Relaxed point defects in CaO2Li2 (P-3m1)

Each is one defect in a periodic cell, named by the atoms that it adds and removes. Nearby atoms may have rearranged, and its site needn't be the most stable one. Unless it was free, the lattice is the bulk crystal's, which may come from another functional.

O in place of one Li atom (Ca18Li35O37, charge -1), relaxed in r2SCAN:
90
Lattice="9.9891 0 0 4.9945 8.6508 0 0 0 10.8514" pbc="T T T"
Ca 6.689 0.017 0.02
Ca 1.697 2.904 0.014
Ca 5.019 2.905 0.001
Ca 3.305 0.039 0.06
Ca 10.012 5.726 0.066
O 9.996 1.923 1.143
O 6.688 1.945 1.393
O 3.395 1.973 1.382
O 5.027 4.825 1.392
O 8.303 4.804 1.401
O 11.738 4.845 1.378
O 6.648 7.676 1.401
O 10 7.696 1.403
O 13.352 7.706 1.394
Li 5.013 0.956 2.069
Li 8.483 1.045 2.072
Li 3.344 3.857 2.098
Li 6.703 3.869 2.089
Li 8.332 6.737 2.073
Li 11.663 6.75 2.069
Li 5.034 6.758 2.089
Li 1.256 1.061 2.321
Li 9.848 3.392 2.351
Li 3.357 1.845 3.308
Li 6.567 1.927 3.32
Li 5.006 4.813 3.331
Li 8.407 4.896 3.338
Li 11.589 4.867 3.301
Li 13.273 7.617 3.324
Li 6.772 7.717 3.34
Li 10.006 7.699 3.356
O 9.261 1.488 3.735
O 5.017 0.952 4.04
O 6.673 3.841 4.026
O 3.35 3.856 4.025
O 4.996 6.74 4.026
O 8.349 6.744 4.037
O 11.656 6.752 4.04
O 7.989 0.781 4.053
O 1.883 0.884 4.091
O 10.026 4.068 4.095
Ca 0.041 0.036 5.345
Ca 8.379 2.894 5.345
Ca 11.61 2.858 5.296
Ca 4.988 2.885 5.421
Ca 3.329 5.762 5.419
Ca 6.67 5.776 5.406
Ca 3.361 0 5.474
Ca 10.005 5.795 5.472
Ca 11.586 8.611 5.549
O 3.342 1.936 6.831
O 6.665 1.928 6.819
O 9.994 1.924 6.807
O 5.009 4.814 6.792
O 8.329 4.812 6.814
O 11.672 4.811 6.831
O 6.666 7.689 6.815
O 13.328 7.694 6.819
O 9.988 7.686 6.903
Li 1.673 0.991 7.48
Li 8.357 0.983 7.484
Li 3.311 3.835 7.482
Li 6.694 3.84 7.481
Li 10.017 3.837 7.478
Li 8.328 6.731 7.536
Li 5.007 6.756 7.483
Li 4.977 0.986 7.559
Li 11.668 6.701 7.559
Li 5.004 4.81 8.731
Li 3.327 1.937 8.78
Li 6.673 1.922 8.756
Li 10.015 1.938 8.768
Li 8.355 4.818 8.756
Li 11.664 4.798 8.779
Li 6.686 7.709 8.756
Li 9.988 7.687 8.832
Li 13.325 7.703 8.756
O 1.696 0.968 9.425
O 8.321 0.961 9.42
O 3.356 3.86 9.437
O 6.672 3.86 9.425
O 10.009 3.869 9.425
O 5.014 6.731 9.425
O 5.006 0.971 9.484
O 8.338 6.736 9.483
O 11.668 6.733 9.484
Ca 0.025 0 10.802
Ca 8.335 2.905 10.804
Ca 6.67 5.775 10.841
Ca 3.362 5.78 10.85

O in place of one Li atom (Ca18Li35O37, charge -3), loosely relaxed in r2SCAN:
90
Lattice="9.9891 0 0 4.9945 8.6508 0 0 0 10.8514" pbc="T T T"
Ca 3.278 0.029 0.069
Ca 6.709 0.029 0.07
Ca 9.988 5.709 0.068
O 9.989 1.923 1.069
O 3.385 1.975 1.36
O 6.607 1.973 1.362
O 4.995 4.807 1.369
O 8.252 4.826 1.361
O 11.728 4.829 1.36
O 6.639 7.618 1.362
O 13.337 7.62 1.362
O 9.988 7.689 1.395
Li 8.318 6.726 2.049
Li 4.996 0.966 2.05
Li 3.321 3.84 2.097
Li 6.668 3.838 2.096
Li 4.993 6.74 2.096
Li 11.659 6.728 2.05
Li 1.202 1.225 2.499
Li 8.782 1.223 2.499
Li 9.986 3.31 2.5
Li 3.401 1.771 3.305
Li 6.586 1.771 3.308
Li 4.994 4.805 3.322
Li 8.416 4.944 3.306
Li 11.557 4.943 3.304
Li 6.824 7.7 3.307
Li 13.152 7.7 3.309
Li 9.988 7.688 3.362
O 9.987 1.92 3.688
O 4.993 0.941 4.026
O 3.339 3.85 4.001
O 6.649 3.849 4.002
O 4.992 6.716 4.002
O 8.34 6.738 4.027
O 11.636 6.736 4.026
O 2.08 0.72 4.079
O 7.907 0.719 4.082
O 9.987 4.324 4.08
Ca 9.989 0.142 5.119
Ca 8.448 2.811 5.118
Ca 11.528 2.81 5.114
Ca 4.994 2.865 5.395
Ca 6.672 5.774 5.396
Ca 13.303 5.775 5.396
Ca 9.987 5.835 5.529
Ca 8.382 8.615 5.531
Ca 11.593 8.614 5.529
O 3.348 1.921 6.838
O 6.637 1.919 6.838
O 9.988 1.921 6.8
O 4.993 4.806 6.756
O 8.314 4.822 6.837
O 11.661 4.823 6.838
O 6.668 7.673 6.837
O 13.305 7.672 6.838
O 9.988 7.688 6.976
Li 1.63 0.985 7.424
Li 8.36 0.983 7.424
Li 3.256 3.802 7.431
Li 6.733 3.801 7.431
Li 9.991 3.802 7.424
Li 4.993 6.814 7.431
Li 4.994 0.98 7.568
Li 8.308 6.719 7.569
Li 11.67 6.718 7.569
Li 4.994 4.805 8.669
Li 3.304 1.912 8.757
Li 6.682 1.911 8.756
Li 9.987 1.922 8.769
Li 8.345 4.788 8.755
Li 11.632 4.789 8.757
Li 6.655 7.717 8.755
Li 13.32 7.716 8.756
Li 9.988 7.689 8.865
O 1.681 0.953 9.42
O 8.307 0.952 9.42
O 3.331 3.846 9.41
O 6.659 3.845 9.41
O 9.989 3.863 9.421
O 4.995 6.729 9.41
O 4.994 0.96 9.503
O 8.325 6.73 9.504
O 11.653 6.73 9.503
Ca 1.676 2.89 10.846
Ca 4.996 2.904 10.826
Ca 8.314 2.888 10.846
Ca 3.348 5.759 10.825
Ca 6.641 5.757 10.824
Ca 4.993 8.641 10.845

O in place of one Li atom (Ca18Li35O37, charge -2, atomic moments summing to 0.9 μB), relaxed in r2SCAN:
90
Lattice="9.9891 0 0 4.9945 8.6508 0 0 0 10.8514" pbc="T T T"
Ca 6.702 0.028 0.04
Ca 1.695 2.904 0.033
Ca 3.296 0.045 0.076
Ca 10.009 5.718 0.079
O 9.985 1.919 1.101
O 3.43 1.992 1.357
O 6.672 1.959 1.387
O 5.021 4.825 1.384
O 8.275 4.821 1.386
O 11.766 4.864 1.356
O 6.64 7.654 1.392
O 10 7.698 1.401
O 13.356 7.69 1.389
Li 5.022 0.971 2.063
Li 3.354 3.863 2.095
Li 6.691 3.859 2.096
Li 8.329 6.737 2.06
Li 5.017 6.755 2.098
Li 11.678 6.751 2.062
Li 8.539 1.073 2.252
Li 1.062 1.092 2.482
Li 9.82 3.213 2.509
Li 3.367 1.807 3.282
Li 6.578 1.861 3.332
Li 5.007 4.814 3.33
Li 8.43 4.927 3.319
Li 11.564 4.897 3.279
Li 6.814 7.714 3.328
Li 13.221 7.657 3.338
Li 10.004 7.7 3.358
O 9.684 1.711 3.714
O 4.997 0.948 4.034
O 3.337 3.848 4.015
O 6.661 3.844 4.017
O 4.995 6.73 4.019
O 8.35 6.742 4.033
O 11.642 6.737 4.034
O 7.917 0.739 4.068
O 1.986 0.824 4.09
O 10.024 4.183 4.09
Ca 8.395 2.84 5.247
Ca 11.561 2.826 5.22
Ca 9.993 0.073 5.259
Ca 4.982 2.874 5.405
Ca 6.669 5.768 5.405
Ca 13.303 5.759 5.403
Ca 9.998 5.812 5.499
Ca 8.369 8.636 5.499
Ca 11.585 8.611 5.542
O 3.338 1.932 6.835
O 6.654 1.928 6.825
O 9.993 1.924 6.816
O 4.999 4.809 6.774
O 8.322 4.811 6.823
O 11.666 4.808 6.834
O 6.663 7.683 6.822
O 13.321 7.682 6.823
O 9.982 7.685 6.938
Li 1.651 0.987 7.459
Li 8.361 0.986 7.464
Li 3.287 3.821 7.463
Li 6.713 3.823 7.457
Li 10.002 3.82 7.457
Li 5.002 6.783 7.458
Li 4.984 0.987 7.566
Li 8.32 6.725 7.55
Li 11.669 6.706 7.565
Li 5.005 4.811 8.7
Li 3.314 1.932 8.776
Li 6.68 1.919 8.754
Li 10.013 1.939 8.778
Li 8.354 4.809 8.759
Li 11.653 4.788 8.776
Li 6.677 7.714 8.757
Li 13.324 7.711 8.752
Li 9.988 7.689 8.851
O 1.695 0.965 9.426
O 8.317 0.959 9.417
O 3.351 3.859 9.426
O 6.673 3.859 9.415
O 10.006 3.871 9.427
O 5.011 6.736 9.414
O 5.007 0.97 9.492
O 8.336 6.738 9.493
O 11.667 6.738 9.492
Ca 0.018 0.001 10.814
Ca 5.022 2.913 10.837
Ca 8.333 2.904 10.821
Ca 3.367 5.779 10.835
Ca 6.664 5.774 10.837

O in place of one Ca atom (Ca17Li36O37, charge -2), loosely relaxed in r2SCAN:
90
Lattice="9.9891 0 0 4.9945 8.6508 0 0 0 10.8514" pbc="T T T"
Ca 3.276 0.018 0.014
Ca 4.979 2.857 0.019
Ca 9.95 5.771 0.059
Ca 6.534 5.882 0.075
Ca 13.284 5.777 0.205
Li 4.993 8.403 0.716
O 3.326 1.909 1.435
O 6.647 1.913 1.423
O 9.976 1.872 1.439
O 4.975 4.675 1.381
O 8.278 4.813 1.414
O 11.611 4.774 1.445
O 9.976 7.697 1.437
O 13.209 7.741 1.422
O 6.763 7.75 1.454
Li 1.664 0.932 2.089
Li 4.999 0.933 2.095
Li 8.307 0.931 2.072
Li 3.337 3.772 2.12
Li 6.638 3.826 2.083
Li 9.974 3.79 2.096
Li 8.299 6.776 2.121
Li 11.625 6.823 2.144
Li 4.987 5.061 3.214
Li 6.683 1.913 3.344
Li 8.326 4.808 3.346
Li 6.453 7.583 3.271
Li 13.542 7.578 3.252
Li 3.307 1.875 3.358
Li 9.98 1.872 3.355
Li 11.634 4.812 3.351
Li 9.957 7.658 3.378
O 4.992 0.933 4.039
O 3.289 3.842 4.048
O 6.7 3.836 4.04
O 1.646 0.959 4.073
O 8.345 0.958 4.065
O 9.982 3.831 4.06
O 8.342 6.687 4.081
O 11.633 6.687 4.08
O 4.995 6.716 4.206
Ca 4.999 2.897 5.377
Ca 8.336 2.878 5.443
Ca 11.64 2.883 5.43
Ca 8.313 8.621 5.421
Ca 11.671 8.616 5.405
Ca 3.319 5.747 5.468
Ca 6.676 5.731 5.45
Ca 9.995 5.734 5.506
Ca 5.002 8.64 5.499
O 3.348 1.93 6.778
O 6.645 1.915 6.783
O 5.005 4.751 6.819
O 9.995 7.68 6.839
O 9.992 1.888 6.853
O 8.324 4.772 6.867
O 11.662 4.779 6.868
O 6.694 7.668 6.852
O 13.325 7.688 6.869
Li 5.002 0.94 7.484
Li 8.253 0.989 7.517
Li 1.717 1.087 7.501
Li 3.281 3.825 7.521
Li 6.702 3.814 7.508
Li 5.018 6.668 7.539
Li 8.328 6.693 7.545
Li 11.72 6.766 7.606
Li 9.989 3.694 7.657
Li 3.394 1.937 8.775
Li 6.615 1.926 8.775
Li 4.999 4.558 8.753
Li 8.297 4.807 8.845
Li 11.668 4.826 8.844
Li 9.98 7.686 8.809
Li 6.828 7.896 8.774
Li 9.989 1.457 8.95
Li 13.438 7.795 8.921
O 4.689 6.265 9.349
O 4.992 0.958 9.439
O 8.173 1.029 9.397
O 1.838 1.071 9.38
O 3.321 3.808 9.472
O 6.648 3.825 9.459
O 8.32 6.731 9.476
O 11.617 6.72 9.531
O 9.976 3.88 9.551
O 5.284 7.589 9.742
Ca 6.68 0.011 10.841
Ca 1.63 2.816 10.844
Ca 8.335 2.831 10.847

O in place of one Ca atom (Ca17Li36O37, charge -4), loosely relaxed in r2SCAN:
90
Lattice="9.9891 0 0 4.9945 8.6508 0 0 0 10.8514" pbc="T T T"
Ca 6.609 5.838 0.015
Ca 10.064 5.765 0.049
Ca 3.409 5.891 0.225
Li 4.836 8.259 1.145
O 3.361 1.885 1.378
O 6.696 1.919 1.401
O 5.021 4.654 1.357
O 8.351 4.789 1.424
O 9.956 7.64 1.447
O 6.766 7.738 1.412
O 10.001 1.902 1.472
O 11.665 4.743 1.454
O 12.986 7.738 1.78
Li 1.692 0.925 2.024
Li 5.116 0.85 2.004
Li 6.684 3.824 2.043
Li 3.365 3.77 2.079
Li 10.003 3.789 2.093
Li 8.325 6.738 2.064
Li 8.235 0.92 2.152
Li 11.554 6.771 2.206
Li 5.028 5.048 3.191
Li 3.361 1.831 3.294
Li 6.662 1.942 3.325
Li 10.013 1.897 3.342
Li 8.371 4.795 3.342
Li 6.519 7.569 3.268
Li 11.642 4.775 3.372
Li 13.419 7.524 3.437
Li 9.938 7.645 3.373
O 5.021 0.924 3.989
O 1.69 0.956 4.009
O 3.313 3.808 4.016
O 6.71 3.836 4.004
O 8.359 0.988 4.084
O 10.006 3.827 4.068
O 8.357 6.67 4.055
O 11.604 6.627 4.155
O 5.008 6.69 4.185
Ca 5.01 2.873 5.347
Ca 0.027 0.009 5.406
Ca 1.687 2.845 5.425
Ca 8.35 2.855 5.428
Ca 6.72 5.734 5.445
Ca 8.352 8.593 5.436
Ca 11.699 8.623 5.376
Ca 3.331 5.698 5.451
Ca 9.964 5.756 5.58
O 6.657 7.74 6.611
O 6.632 1.911 6.72
O 4.996 4.701 6.722
O 3.372 1.897 6.774
O 10.038 1.898 6.798
O 8.332 4.663 6.831
O 11.679 4.744 6.849
O 13.365 7.648 6.811
O 10.134 7.744 6.769
Li 5.114 6.695 7.299
Li 1.693 0.867 7.515
Li 5.055 0.919 7.481
Li 8.278 0.944 7.48
Li 3.365 3.802 7.517
Li 6.718 3.816 7.516
Li 11.722 6.781 7.536
Li 10.021 3.75 7.571
Li 7.257 6.991 8.225
Li 3.368 1.894 8.745
Li 6.603 1.983 8.722
Li 5.092 4.749 8.715
Li 9.948 7.573 8.708
Li 9.963 1.847 8.818
Li 11.727 4.8 8.823
Li 8.39 4.876 8.765
Li 13.556 7.456 8.8
O 5.649 6.445 8.943
O 8.195 1.319 9.222
O 5.007 0.941 9.403
O 1.768 1.031 9.381
O 3.379 3.837 9.449
O 11.675 6.639 9.423
O 6.657 3.805 9.472
O 10.064 3.842 9.491
O 8.491 6.66 9.575
Li 5.647 8.197 9.649
O 14.149 7.819 10.441
Ca 12.041 8.616 10.709
Ca 1.669 2.803 10.849
Ca 5.041 2.834 10.819
Ca 8.366 2.848 10.824
Ca 8.352 8.603 10.804

O in place of one Ca atom (Ca17Li36O37, charge -1, atomic moments summing to 0.9 μB), loosely relaxed in r2SCAN:
90
Lattice="9.9891 0 0 4.9945 8.6508 0 0 0 10.8514" pbc="T T T"
Ca 3.295 0.017 0.009
Ca 4.986 2.845 0.027
Ca 8.348 2.818 0.026
Ca 9.976 5.765 0.048
Ca 11.668 8.649 0.024
Ca 6.612 5.82 0.158
Ca 13.3 5.777 0.227
Li 4.961 8.448 0.802
O 3.328 1.903 1.435
O 6.652 1.905 1.426
O 9.979 1.856 1.444
O 4.99 4.669 1.372
O 8.297 4.802 1.416
O 11.631 4.779 1.439
O 6.757 7.741 1.426
O 9.978 7.688 1.434
O 13.204 7.736 1.432
Li 1.673 0.94 2.089
Li 4.991 0.931 2.102
Li 8.289 0.926 2.097
Li 3.343 3.763 2.125
Li 6.63 3.793 2.108
Li 9.995 3.796 2.105
Li 8.329 6.778 2.133
Li 11.625 6.81 2.155
Li 4.984 5.059 3.216
Li 8.324 4.796 3.348
Li 6.441 7.578 3.27
Li 13.531 7.576 3.268
Li 3.312 1.877 3.367
Li 6.671 1.898 3.361
Li 9.976 1.866 3.362
Li 11.642 4.808 3.354
Li 9.968 7.664 3.389
O 4.991 0.932 4.046
O 3.298 3.842 4.045
O 6.692 3.834 4.043
O 1.642 0.947 4.062
O 8.338 0.947 4.068
O 9.984 3.829 4.051
O 8.332 6.687 4.069
O 11.635 6.687 4.078
O 4.992 6.712 4.213
Ca 4.992 2.892 5.384
Ca 8.339 2.871 5.436
Ca 11.642 2.879 5.42
Ca 6.671 5.74 5.445
Ca 8.299 8.615 5.42
Ca 11.672 8.613 5.411
Ca 3.318 5.747 5.458
Ca 9.988 5.733 5.489
Ca 4.997 8.637 5.489
O 3.348 1.929 6.782
O 6.653 1.914 6.801
O 5 4.758 6.835
O 9.985 7.668 6.842
O 9.994 1.899 6.857
O 8.325 4.775 6.867
O 11.65 4.777 6.868
O 6.669 7.671 6.866
O 13.317 7.673 6.876
Li 4.992 0.934 7.475
Li 8.294 0.993 7.494
Li 1.72 1.077 7.489
Li 3.279 3.826 7.508
Li 6.706 3.824 7.503
Li 5.016 6.667 7.456
Li 8.306 6.695 7.548
Li 9.995 3.738 7.622
Li 11.664 6.713 7.555
Li 4.987 4.558 8.745
Li 3.401 1.947 8.764
Li 6.599 1.911 8.752
Li 8.307 4.8 8.84
Li 11.683 4.807 8.847
Li 9.985 7.691 8.799
Li 13.269 7.771 8.832
Li 6.798 7.918 8.778
Li 10.017 1.617 8.902
O 4.775 6.365 9.349
O 5.014 0.952 9.437
O 8.219 1.003 9.394
O 1.844 1.086 9.37
O 3.342 3.834 9.476
O 6.653 3.831 9.471
O 9.978 3.852 9.538
O 8.292 6.728 9.491
O 11.661 6.721 9.508
O 5.181 7.651 9.789
Ca 1.645 2.819 10.849

O in place of one Ca atom (Ca17Li36O37, charge -3, atomic moments summing to 0.9 μB), loosely relaxed in r2SCAN:
90
Lattice="9.9891 0 0 4.9945 8.6508 0 0 0 10.8514" pbc="T T T"
Ca 6.698 0.006 -0.001
Ca 9.991 5.809 0.041
Ca 8.199 8.643 0
Ca 6.584 5.847 0.061
Ca 3.455 5.913 0.05
O 4.996 4.688 1.32
Li 5.021 7.951 1.327
O 3.324 1.934 1.393
O 6.657 1.931 1.384
O 9.99 1.881 1.365
O 8.328 4.8 1.408
O 11.657 4.821 1.403
O 9.989 7.708 1.434
O 13.132 7.729 1.521
O 6.898 7.73 1.619
Li 1.692 0.95 2.049
Li 8.31 0.949 2.01
Li 3.332 3.84 2.039
Li 6.65 3.819 2.048
Li 9.993 3.821 2.037
Li 4.977 0.938 2.056
Li 8.372 6.762 2.147
Li 11.629 6.761 2.112
Li 4.994 5.115 3.143
Li 3.307 1.918 3.314
Li 6.681 1.903 3.305
Li 9.984 1.906 3.306
Li 8.343 4.803 3.327
Li 11.631 4.815 3.325
Li 13.375 7.624 3.339
Li 6.61 7.624 3.386
Li 9.994 7.691 3.388
O 4.99 0.95 4.017
O 1.658 0.984 4.041
O 8.324 0.98 4.013
O 3.29 3.858 3.995
O 6.699 3.852 3.997
O 9.988 3.855 4.011
O 8.36 6.701 4.118
O 11.62 6.709 4.089
O 4.993 6.752 4.152
Ca 4.99 2.905 5.329
Ca 3.297 0.012 5.448
Ca 6.683 0.013 5.437
Ca 9.977 0.021 5.426
Ca 8.335 2.889 5.398
Ca 11.647 2.898 5.398
Ca 3.318 5.745 5.416
Ca 6.661 5.741 5.418
Ca 9.989 5.74 5.521
O 9.987 1.945 6.695
O 5.005 4.723 6.71
O 3.342 1.946 6.763
O 6.652 1.946 6.774
O 8.291 4.796 6.837
O 11.676 4.798 6.847
O 6.622 7.688 6.821
O 9.979 7.711 6.831
O 13.312 7.706 6.776
Li 4.985 6.642 7.342
Li 4.991 0.981 7.482
Li 3.292 3.825 7.49
Li 6.698 3.817 7.486
Li 1.518 1.093 7.582
Li 8.477 1.093 7.588
Li 8.221 6.792 7.568
Li 11.711 6.779 7.554
Li 10.016 3.584 7.704
Li 3.342 1.902 8.745
Li 6.644 1.882 8.749
Li 4.988 4.58 8.693
Li 8.331 4.859 8.793
Li 11.679 4.871 8.815
Li 9.972 7.705 8.79
Li 13.417 7.706 8.808
Li 6.468 7.765 8.91
O 4.701 6.289 9.041
O 4.988 0.943 9.424
O 8.205 0.978 9.423
O 1.793 1.058 9.399
O 3.318 3.773 9.423
O 6.664 3.808 9.423
O 9.981 4.001 9.534
O 8.297 6.736 9.472
O 11.634 6.76 9.477
Li 9.996 0.71 10.045
O 5.312 7.624 10.446
Ca 4.977 2.858 10.819
Ca 8.355 2.867 10.771
Ca 11.628 2.889 10.772

Li in place of one O atom (Ca18Li37O35, charge +1), loosely relaxed in r2SCAN:
90
Lattice="9.9891 0 0 4.9945 8.6508 0 0 0 10.8514" pbc="T T T"
O 6.63 1.949 1.379
O 3.367 1.95 1.376
O 4.997 4.813 1.375
O 8.321 4.86 1.37
O 11.662 4.86 1.37
O 6.605 7.73 1.437
O 9.991 7.71 1.374
O 13.378 7.729 1.437
Li 4.998 0.976 2.049
Li 3.324 3.876 2.048
Li 6.67 3.87 2.05
Li 4.991 6.593 2.038
Li 8.374 6.73 2.047
Li 11.613 6.73 2.046
Li 1.89 0.976 2.085
Li 8.109 0.979 2.087
Li 9.99 4.049 2.081
Li 4.999 8.61 2.785
Li 3.397 1.998 3.336
Li 6.597 1.992 3.34
Li 9.994 2.103 3.35
Li 4.998 4.776 3.338
Li 8.297 4.829 3.342
Li 11.683 4.827 3.341
Li 9.993 7.715 3.335
Li 6.791 7.593 3.359
Li 13.188 7.605 3.36
O 1.596 0.925 3.978
O 8.392 0.926 3.983
O 4.996 0.994 4.015
O 3.342 3.87 4.016
O 6.653 3.869 4.016
O 9.993 3.894 4.023
O 8.344 6.738 4.015
O 11.641 6.739 4.015
O 4.999 6.835 3.963
Ca 3.329 0.024 5.412
Ca 6.659 0.025 5.417
Ca 4.998 2.907 5.442
Ca 8.329 2.905 5.414
Ca 11.655 2.901 5.415
Ca 6.665 5.788 5.43
Ca 9.994 5.79 5.415
Ca 13.322 5.788 5.424
Ca 9.988 0.025 5.503
O 3.328 1.943 6.798
O 6.669 1.945 6.799
O 9.991 1.955 6.809
O 4.997 4.837 6.797
O 8.322 4.826 6.8
O 11.664 4.826 6.799
O 6.668 7.708 6.81
O 9.989 7.718 6.802
O 13.312 7.704 6.809
Li 1.681 0.995 7.508
Li 4.996 0.973 7.487
Li 8.316 0.998 7.508
Li 3.328 3.874 7.494
Li 6.672 3.87 7.494
Li 9.99 3.872 7.49
Li 4.994 6.737 7.509
Li 8.339 6.757 7.487
Li 11.646 6.751 7.487
Li 3.349 1.946 8.742
Li 6.645 1.943 8.744
Li 5.002 4.823 8.746
Li 8.32 4.841 8.738
Li 11.66 4.836 8.736
Li 6.68 7.702 8.735
Li 9.994 7.722 8.745
Li 13.299 7.707 8.735
Li 9.993 1.961 8.751
O 1.679 0.989 9.437
O 4.998 0.98 9.432
O 8.319 0.988 9.437
O 3.339 3.877 9.432
O 6.655 3.878 9.431
O 9.993 3.871 9.432
O 4.996 6.739 9.434
O 8.32 6.759 9.435
O 11.661 6.759 9.435
Ca 3.338 0.026 10.817
Ca 6.66 0.025 10.818
Ca 1.704 2.935 10.8
Ca 4.998 2.908 10.823
Ca 8.29 2.937 10.797
Ca 6.663 5.795 10.825
Ca 9.991 5.799 10.794
Ca 13.321 5.792 10.819
Ca 4.999 8.642 10.759

Li in place of one O atom (Ca18Li37O35, charge +3), loosely relaxed in r2SCAN:
90
Lattice="9.9891 0 0 4.9945 8.6508 0 0 0 10.8514" pbc="T T T"
O 3.325 1.95 1.362
O 6.672 1.952 1.361
O 4.995 4.822 1.353
O 8.338 4.826 1.361
O 11.644 4.827 1.36
O 9.991 7.711 1.35
O 6.568 7.773 1.423
O 13.404 7.771 1.421
Li 4.998 0.972 2.032
Li 3.339 3.894 2.036
Li 6.657 3.894 2.036
Li 4.986 6.6 2.009
Li 8.413 6.722 2.035
Li 11.584 6.727 2.035
Li 2.176 0.739 2.187
Li 7.825 0.744 2.183
Li 9.992 4.376 2.173
Li 5.013 8.573 2.913
Li 3.428 2.078 3.335
Li 6.562 2.078 3.335
Li 4.998 4.797 3.346
Li 9.994 7.723 3.329
Li 8.231 4.824 3.368
Li 11.754 4.825 3.365
Li 6.751 7.465 3.351
Li 13.234 7.493 3.362
Li 9.989 2.095 3.517
O 1.531 0.947 3.904
O 8.465 0.943 3.901
O 4.997 1.009 3.979
O 3.351 3.884 4.01
O 6.646 3.884 4.01
O 9.992 3.885 3.98
O 8.338 6.732 3.986
O 11.648 6.734 3.987
O 4.999 6.823 3.952
Ca 3.325 0.028 5.382
Ca 6.666 0.03 5.386
Ca 4.999 2.914 5.448
Ca 8.316 2.922 5.437
Ca 11.666 2.923 5.437
Ca 9.992 5.792 5.396
Ca 13.324 5.784 5.446
Ca 9.99 0.02 5.538
Ca 6.662 5.783 5.45
O 3.32 1.938 6.781
O 6.675 1.939 6.782
O 9.991 1.96 6.799
O 4.996 4.839 6.806
O 8.328 4.828 6.791
O 11.656 4.83 6.791
O 6.676 7.718 6.796
O 9.991 7.728 6.759
O 13.308 7.717 6.796
Li 4.996 0.961 7.448
Li 1.683 1.003 7.509
Li 8.314 1.003 7.51
Li 3.332 3.876 7.481
Li 6.662 3.874 7.482
Li 9.991 3.875 7.492
Li 4.996 6.731 7.502
Li 8.355 6.766 7.453
Li 11.63 6.764 7.453
Li 3.379 1.948 8.703
Li 6.613 1.945 8.703
Li 9.992 1.964 8.74
Li 4.997 4.82 8.736
Li 8.306 4.867 8.702
Li 11.675 4.864 8.702
Li 6.699 7.681 8.697
Li 9.992 7.726 8.699
Li 13.281 7.684 8.698
O 4.996 0.988 9.41
O 3.341 3.881 9.421
O 6.655 3.882 9.422
O 4.997 6.735 9.426
O 8.318 6.758 9.416
O 11.664 6.76 9.415
O 1.645 1.007 9.473
O 8.347 1.008 9.473
O 9.991 3.833 9.472
Ca 1.78 2.975 10.726
Ca 8.22 2.974 10.725
Ca 9.991 5.801 10.739
Ca 4.997 8.562 10.68
Ca 3.344 0.023 10.757
Ca 6.646 0.023 10.76
Ca 4.998 2.912 10.816
Ca 6.665 5.793 10.809
Ca 13.315 5.792 10.805

Li in place of one O atom (Ca18Li37O35, charge -1), loosely relaxed in r2SCAN:
90
Lattice="9.9891 0 0 4.9945 8.6508 0 0 0 10.8514" pbc="T T T"
Ca 3.318 0.011 0.01
Li 10.488 1.683 0.969
O 3.459 1.906 1.417
O 6.62 1.927 1.398
O 4.98 4.812 1.379
O 8.287 4.84 1.392
O 11.669 4.848 1.38
O 6.733 7.588 1.415
O 9.99 7.683 1.398
O 13.282 7.661 1.382
Li 8.232 0.935 2.127
Li 5.025 0.965 2.078
Li 3.316 3.842 2.063
Li 6.661 3.848 2.066
Li 9.954 3.929 2.109
Li 4.996 6.747 2.06
Li 8.332 6.702 2.071
Li 11.644 6.731 2.067
Li 2.039 0.739 2.273
Li 6.646 1.954 3.348
Li 4.989 4.81 3.327
Li 8.29 4.805 3.345
Li 11.658 4.788 3.329
Li 9.978 7.694 3.33
Li 13.333 7.686 3.332
Li 10.063 1.869 3.42
Li 3.391 1.997 3.371
Li 6.627 7.595 3.374
O 4.998 0.97 4.042
O 3.342 3.858 4.025
O 6.649 3.853 4.024
O 4.99 6.717 4.024
O 8.319 6.723 4.039
O 11.647 6.735 4.02
O 8.302 0.948 4.083
O 9.987 3.871 4.075
O 1.729 0.923 4.156
Ca 6.663 0.005 5.417
Ca 1.669 2.884 5.433
Ca 4.993 2.898 5.432
Ca 8.328 2.883 5.41
Ca 6.647 5.771 5.431
Ca 9.988 5.768 5.412
Ca 13.315 5.775 5.403
Ca 4.998 8.647 5.439
Ca 8.325 8.649 5.451
O 3.335 1.934 6.832
O 6.641 1.934 6.795
O 9.983 1.93 6.831
O 4.984 4.818 6.788
O 8.305 4.821 6.787
O 11.661 4.825 6.784
O 6.654 7.686 6.836
O 9.992 7.69 6.83
O 13.308 7.684 6.797
Li 1.622 0.994 7.537
Li 4.994 0.953 7.499
Li 8.325 0.986 7.494
Li 9.978 3.85 7.478
Li 3.321 3.872 7.489
Li 6.656 3.854 7.484
Li 4.972 6.738 7.492
Li 8.329 6.735 7.499
Li 11.636 6.746 7.485
Li 3.359 1.927 8.749
Li 6.623 1.913 8.729
Li 4.989 4.818 8.733
Li 8.324 4.839 8.726
Li 11.612 4.86 8.716
Li 13.256 7.711 8.729
Li 6.674 7.674 8.754
Li 9.977 7.694 8.775
Li 9.944 1.975 8.903
O 9.974 3.985 9.341
O 8.206 0.929 9.374
O 4.972 0.977 9.434
O 3.351 3.897 9.39
O 6.608 3.887 9.379
O 4.972 6.714 9.399
O 8.303 6.75 9.436
O 11.639 6.744 9.43
O 1.672 0.976 9.503
Ca 6.644 0.009 10.84
Ca 4.984 2.902 10.84
Ca 8.208 2.934 10.767
Ca 1.76 2.992 10.763
Ca 6.64 5.777 10.834
Ca 9.971 5.761 10.835
Ca 13.315 5.785 10.822
Ca 4.952 8.542 10.784
